Relaxed surfaces of MgGaVO4 (P4122)

Miller indices refer to the conventional cell with roughly a = 5.9 Å, c = 8.3 Å. A slab's termination, or an adsorbate's site, needn't be the most stable one. Unless it was free, the lattice is the bulk crystal's, which may come from another functional.

A (110) slab with H added as an adsorbate (8 Ga, 1 H, 8 Mg, 32 O and 8 V atoms, net moment 1 μB), relaxed in r2SCAN+U with the first 15 atoms held:
57
Lattice="8.291 0 0 0 8.3906 0 0 0 22.851" pbc="T T F"
Ga 6.194 5.26 5.846
Mg 5.272 0.005 7.137
O 7.239 0.154 7.116
O 5.349 2.081 7.081
O 0.678 2.288 7.054
O 7.266 4.113 7.138
O 2.959 4.188 7.077
V 1.001 4.266 7.131
O 1.047 6.193 7.06
Mg 3.068 6.197 7.121
O 5.093 6.351 7.147
V 7.233 2.069 7.248
O 3.24 8.264 7.317
Ga 4.137 3.153 8.05
Ga 0.012 7.355 8.065
V 3.101 0.002 9.001
O 1.149 0.047 9.141
Mg 1.037 2.114 9.144
O 7.259 2.138 9.125
O 0.981 4.154 9.113
V 5.201 6.287 9.115
O 3.095 1.987 9.163
Mg 7.242 4.24 9.177
O 7.161 6.303 9.178
O 3.174 6.375 9.184
O 5.112 8.343 9.169
O 5.163 4.215 9.258
Ga 6.208 1.03 10.201
Ga 2.036 5.246 10.168
O 3.119 0.036 11.096
O 1.114 2.085 11.203
V 3.075 2.097 11.233
O 5.103 2.157 11.196
O 3.158 4.144 11.175
O 7.126 4.227 11.216
O 5.192 6.183 11.175
O 1.011 6.333 11.248
Mg 1.045 8.383 11.186
V 5.172 4.193 11.32
Mg 7.257 6.308 11.279
O 7.272 8.378 11.269
Ga 4.026 7.23 12.197
Ga 8.255 3.152 12.312
O 5.042 4.085 13.017
Mg 5.229 2.067 13.226
O 3.205 2.154 13.219
Mg 3.006 4.21 13.212
V 1.026 6.22 13.242
V 7.412 0.056 13.25
O 7.195 2 13.321
O 1.03 4.291 13.302
O 3.018 6.243 13.345
O 7.455 6.559 13.325
O 1.035 8.343 13.251
O 5.191 8.329 13.379
H 5.004 7.916 14.233
Ga 2.138 1.088 14.523

A (110) slab with H added as an adsorbate (8 Ga, 1 H, 8 Mg, 32 O and 8 V atoms, net moment 1 μB), relaxed in r2SCAN+U with the first 15 atoms held:
57
Lattice="8.291 0 0 0 8.3906 0 0 0 22.851" pbc="T T F"
Ga 6.194 5.26 5.846
Mg 5.272 0.005 7.137
O 7.239 0.154 7.116
O 5.349 2.081 7.081
O 0.678 2.288 7.054
O 7.266 4.113 7.138
O 2.959 4.188 7.077
V 1.001 4.266 7.131
O 1.047 6.193 7.06
Mg 3.068 6.197 7.121
O 5.093 6.351 7.147
V 7.233 2.069 7.248
O 3.24 8.264 7.317
Ga 4.137 3.153 8.05
Ga 0.012 7.355 8.065
V 3.098 0.005 9.004
O 1.148 0.045 9.147
Mg 1.037 2.115 9.146
O 7.26 2.135 9.125
O 0.982 4.158 9.118
V 5.189 6.288 9.118
O 3.086 1.985 9.15
Mg 7.235 4.231 9.167
O 7.157 6.294 9.153
O 3.17 6.376 9.177
O 5.107 8.345 9.172
O 5.161 4.22 9.258
Ga 6.2 1.032 10.203
Ga 2.051 5.246 10.166
O 3.114 0.044 11.116
Mg 1.047 0.001 11.205
O 1.114 2.09 11.208
V 3.08 2.088 11.229
O 5.099 2.183 11.176
O 3.164 4.136 11.178
O 7.133 4.233 11.212
O 5.202 6.183 11.172
O 1.006 6.333 11.242
Mg 7.275 6.308 11.187
O 7.292 8.365 11.242
V 5.177 4.205 11.324
Ga 8.283 3.178 12.302
Ga 4.155 7.343 12.279
O 5.064 4.087 13.034
V 7.23 0.133 13.21
Mg 5.185 2.027 13.228
O 3.169 2.157 13.227
Mg 3.017 4.193 13.214
V 1.161 6.268 13.213
O 7.379 6.449 13.247
O 5.299 0.019 13.277
O 7.209 2.027 13.302
O 1.03 4.339 13.315
O 3.05 6.245 13.291
O 0.927 8.265 13.287
H 6.798 5.866 13.746
Ga 2.096 1.057 14.527

A (110) slab with H added as an adsorbate (8 Ga, 1 H, 8 Mg, 32 O and 8 V atoms, net moment 1 μB), relaxed in r2SCAN+U with the first 15 atoms held:
57
Lattice="8.291 0 0 0 8.3906 0 0 0 22.851" pbc="T T F"
Ga 6.194 5.26 5.846
Mg 5.272 0.005 7.137
O 7.239 0.154 7.116
O 5.349 2.081 7.081
O 0.678 2.288 7.054
O 7.266 4.113 7.138
O 2.959 4.188 7.077
V 1.001 4.266 7.131
O 1.047 6.193 7.06
Mg 3.068 6.197 7.121
O 5.093 6.351 7.147
V 7.233 2.069 7.248
O 3.24 8.264 7.317
Ga 4.137 3.153 8.05
Ga 0.012 7.355 8.065
V 3.105 0.006 9.009
O 1.15 0.045 9.144
Mg 1.041 2.112 9.135
O 7.257 2.134 9.131
O 0.987 4.156 9.119
V 5.191 6.289 9.127
O 3.101 1.991 9.17
O 5.175 4.245 9.181
Mg 7.241 4.237 9.172
O 7.161 6.303 9.177
O 3.17 6.373 9.184
O 5.111 8.345 9.174
Ga 6.198 1.029 10.22
Ga 2.078 5.216 10.156
O 3.113 0.033 11.107
Mg 1.043 0.038 11.185
O 1.118 2.103 11.19
O 5.11 2.176 11.214
O 3.174 4.161 11.226
V 5.163 4.197 11.209
O 7.135 4.241 11.232
O 5.182 6.21 11.22
O 1.019 6.326 11.239
Mg 7.232 6.315 11.224
V 3.084 2.089 11.253
O 7.296 8.358 11.251
Ga 8.274 3.164 12.293
Ga 4.141 7.367 12.308
V 1.048 6.267 13.112
V 7.269 0.073 13.235
O 3.181 2.155 13.202
O 1.001 8.3 13.221
Mg 5.219 2.018 13.262
O 7.249 1.999 13.312
O 5.039 4.064 13.327
Mg 3.02 4.212 13.258
O 1.042 4.354 13.259
O 2.922 6.299 13.292
O 7.581 6.463 13.314
O 5.314 8.388 13.31
H 5.68 4.673 13.708
Ga 2.08 1.063 14.507

A (110) slab (8 Ga, 8 Mg, 32 O and 8 V atoms), relaxed in r2SCAN+U with the first 15 atoms held:
56
Lattice="8.291 0 0 0 8.3906 0 0 0 22.851" pbc="T T F"
Ga 6.194 5.26 5.846
Mg 5.272 0.005 7.137
O 7.239 0.154 7.116
O 5.349 2.081 7.081
O 0.678 2.288 7.054
O 7.266 4.113 7.138
O 2.959 4.188 7.077
V 1.001 4.266 7.131
O 1.047 6.193 7.06
Mg 3.068 6.197 7.121
O 5.093 6.351 7.147
V 7.233 2.069 7.248
O 3.24 8.264 7.317
Ga 4.137 3.153 8.05
Ga 0.012 7.355 8.065
V 3.104 0.004 9.009
O 1.15 0.044 9.14
Mg 1.041 2.112 9.132
O 7.259 2.133 9.125
O 0.978 4.156 9.113
V 5.19 6.286 9.121
O 3.095 1.987 9.155
Mg 7.231 4.231 9.171
O 7.158 6.297 9.168
O 3.171 6.371 9.175
O 5.114 8.34 9.17
O 5.157 4.225 9.255
Ga 2.073 5.219 10.143
Ga 6.206 1.022 10.209
O 3.121 0.028 11.096
Mg 1.05 0.036 11.181
O 1.119 2.101 11.182
V 3.09 2.092 11.23
O 5.108 2.176 11.175
O 3.164 4.146 11.182
O 7.13 4.242 11.211
O 5.186 6.184 11.197
O 1.019 6.328 11.226
Mg 7.238 6.309 11.221
O 7.301 8.352 11.239
V 5.174 4.2 11.34
Ga 8.267 3.161 12.284
Ga 4.141 7.35 12.3
O 5.038 4.068 13.032
V 1.047 6.266 13.105
V 7.276 0.073 13.222
Mg 5.213 2.003 13.228
O 3.185 2.153 13.199
Mg 3.008 4.203 13.214
O 1.04 4.351 13.234
O 1.013 8.309 13.214
O 7.234 2 13.291
O 2.93 6.28 13.271
O 7.6 6.484 13.296
O 5.32 8.382 13.276
Ga 2.087 1.063 14.505
